Relaxed structures: I41/a CaZnF4(112) on Fd-3m Si(111)

1 cell of CaZnF4(112) on 4 of Si(111), with [11-1] along [1-21]; the film is strained by +3.7% and +0.8% in the plane and −2.8% along its normal. The learned potential PET-MAD placed the film on the substrate, for up to three pairs of terminations. DFT then relaxed up to 6 Å on each side of the interface, with the rest of the substrate held and the rest of the film rigid, and the same atoms of each slab alone.

The interface (12 Ca, 48 F, 4 H, 64 Si and 12 Zn atoms), relaxed in r2SCAN+rVV10:
140
Lattice="0 6.6516 0 -7.6806 0 0 0 0 57.6" pbc="T T F"
H -7.669 0.006 7.116
H -3.829 0.006 7.116
H -5.749 3.332 7.116
H -1.909 3.332 7.116
Si -7.672 0.004 8.61
Si -3.832 0.004 8.61
Si -5.752 3.33 8.61
Si -1.912 3.33 8.61
Si -5.753 1.111 9.366
Si -1.913 1.111 9.366
Si -7.673 4.437 9.366
Si -3.833 4.437 9.366
Si -5.751 1.112 11.715
Si -1.911 1.112 11.715
Si -7.671 4.438 11.715
Si -3.831 4.438 11.715
Si -7.671 2.22 12.494
Si -3.831 2.22 12.494
Si -5.751 5.546 12.494
Si -1.911 5.546 12.494
Si -3.84 2.217 14.841
Si 0 2.217 14.841
Si -5.76 5.543 14.841
Si -1.92 5.543 14.841
Si -3.84 0 15.625
Si 0 0 15.625
Si -5.76 3.326 15.625
Si -1.92 3.326 15.625
Si -3.84 0 17.977
Si 0 0 17.977
Si -5.76 3.326 17.977
Si -1.92 3.326 17.977
Si -5.76 1.109 18.761
Si -1.92 1.109 18.761
Si -3.84 4.434 18.761
Si 0 4.434 18.761
Si -5.76 1.109 21.112
Si -1.92 1.109 21.112
Si -3.84 4.434 21.112
Si 0 4.434 21.112
Si -3.84 2.217 21.896
Si 0 2.217 21.896
Si -5.76 5.543 21.896
Si -1.92 5.543 21.896
Si -3.84 2.217 24.248
Si 0 2.217 24.248
Si -5.76 5.543 24.248
Si -1.92 5.543 24.248
Si -3.84 0 25.032
Si 0 0 25.032
Si -5.76 3.326 25.032
Si -1.92 3.326 25.032
Si -3.843 0.015 27.388
Si -5.757 3.317 27.386
Si -1.925 3.352 27.387
Si -7.642 6.648 27.383
Si -1.89 1.119 28.102
Si -5.748 1.117 28.236
Si -7.666 4.428 28.172
Si -3.862 4.458 28.187
Si -1.852 1.142 30.43
Si -7.651 4.39 30.523
Si -5.811 1.098 30.623
Si -3.97 4.508 30.558
Si -3.8 2.239 31.122
Si -1.924 5.545 31.082
Si -0.029 2.221 31.474
Si -5.882 5.574 31.545
F -1.797 5.604 32.743
F -3.452 2.28 32.756
Zn -7.465 2.279 33.849
F -5.68 3.34 33.974
Zn -5.931 5.332 33.97
F -4.193 6.17 34.411
Ca -4.172 1.762 34.801
Ca -2.227 5.263 34.894
F -6.362 1.12 35.023
F -0.748 3.524 35.019
F -2.003 0.86 35.162
F -3.588 3.708 35.718
F -6.554 5.286 35.84
F -3.926 1.207 36.937
F -1.786 5.452 36.986
Zn -2.019 0.756 37.285
F -0.27 1.541 37.25
Ca -0.112 3.83 37.329
Ca -6.024 0.398 37.371
F -5.734 2.877 37.673
Zn -3.978 3.66 37.657
F -2.217 3.04 38.11
F -4.494 5.441 38.126
F -7.436 5.753 38.537
F -2.336 0.518 39.188
F -5.498 0.807 39.606
F -7.568 3.205 39.618
F -4.137 3.494 39.992
Zn -5.84 2.592 40.263
Ca -3.921 5.875 40.346
Ca -2.017 2.495 40.359
Zn -0.098 5.779 40.44
F -1.799 4.876 40.712
F -0.435 0.913 41.097
F -6.05 5.167 41.086
F -3.596 1.198 41.516
F -6.176 2.615 42.168
F -1.657 2.903 42.586
F -3.728 5.302 42.598
F -0.296 5.591 42.972
Zn -2 4.689 43.243
Ca -0.081 1.32 43.325
Ca -5.857 4.591 43.339
Zn -3.938 1.224 43.42
F -5.639 0.321 43.691
F -2.209 0.612 44.066
F -4.275 3.01 44.076
F -7.436 3.295 44.496
F -2.336 4.711 45.147
F -7.565 0.684 45.556
F -5.512 4.976 45.586
F -4.042 0.993 45.889
Zn -5.788 0.182 46.161
Ca -3.9 3.401 46.284
Zn -7.628 3.318 46.421
Ca -1.969 6.641 46.361
F -1.709 2.445 46.71
F -5.963 2.503 46.942
F -0.432 5.041 47.112
F -3.487 5.298 47.501
F -6.062 6.638 48.057
F -3.703 2.609 48.457
F -1.509 0.501 48.589
Zn -1.846 2.413 48.873
F -0.026 3.032 48.898
Ca -7.62 5.468 49.319
Ca -5.7 1.853 49.36
Zn -3.845 5.279 49.419
F -5.489 4.277 49.738
F -2.122 4.34 49.78
F -4.09 0.374 50.068
F -7.074 0.561 50.491

The strained slab of I41/a CaZnF4(112) alone (12 Ca, 48 F and 12 Zn atoms), relaxed in r2SCAN+rVV10:
72
Lattice="0 6.6516 0 -7.6806 0 0 0 0 30.72" pbc="T T F"
F -2.65 3.303 6.726
F -5.634 3.483 7.141
F -7.587 6.163 7.445
F -4.23 6.218 7.478
Ca -4.017 2.003 7.846
Zn -5.87 5.219 7.806
Ca -2.105 5.046 7.886
F -2.009 0.83 8.284
Zn -0.192 1.448 8.328
F -0.53 3.358 8.618
F -6.015 1.26 8.745
F -3.671 3.876 9.148
F -6.233 5.215 9.715
F -1.617 5.473 10.09
F -3.752 1.345 10.245
F -0.332 1.413 10.488
Zn -2.089 0.542 10.791
Ca -0.077 3.873 10.845
Ca -5.821 0.464 10.918
Zn -3.937 3.685 11.044
F -5.682 2.869 11.305
F -2.159 3.174 11.64
F -4.205 5.541 11.616
F -7.386 5.802 12.055
F -2.286 0.567 12.706
F -5.447 0.856 13.124
F -7.518 3.255 13.136
F -4.086 3.543 13.51
Zn -5.79 2.641 13.781
Ca -1.966 2.544 13.877
Ca -3.871 5.924 13.864
Zn -0.048 5.828 13.958
F -1.749 4.925 14.23
F -0.384 0.963 14.614
F -5.999 5.217 14.604
F -3.546 1.248 15.034
F -6.126 2.664 15.685
F -1.607 2.953 16.103
F -3.677 5.351 16.115
F -0.246 5.64 16.489
Ca -0.031 1.369 16.843
Zn -1.95 4.738 16.76
Zn -3.888 1.274 16.937
Ca -5.807 4.641 16.856
F -5.589 0.37 17.209
F -2.159 0.662 17.583
F -4.224 3.059 17.594
F -7.386 3.344 18.013
F -2.286 4.761 18.665
F -7.515 0.733 19.073
F -5.462 5.026 19.103
F -3.991 1.043 19.407
Zn -5.738 0.232 19.679
Ca -3.85 3.451 19.802
Ca -1.919 0.039 19.879
Zn -7.578 3.368 19.938
F -1.658 2.494 20.228
F -5.912 2.553 20.46
F -0.382 5.09 20.63
F -3.437 5.348 21.019
F -6.011 0.035 21.574
F -3.652 2.658 21.974
F -1.458 0.55 22.107
Zn -1.796 2.462 22.39
F -7.657 3.082 22.415
Ca -7.57 5.517 22.836
Ca -5.65 1.902 22.877
Zn -3.794 5.329 22.936
F -5.439 4.327 23.256
F -2.072 4.39 23.297
F -4.039 0.423 23.586
F -7.023 0.61 24.009
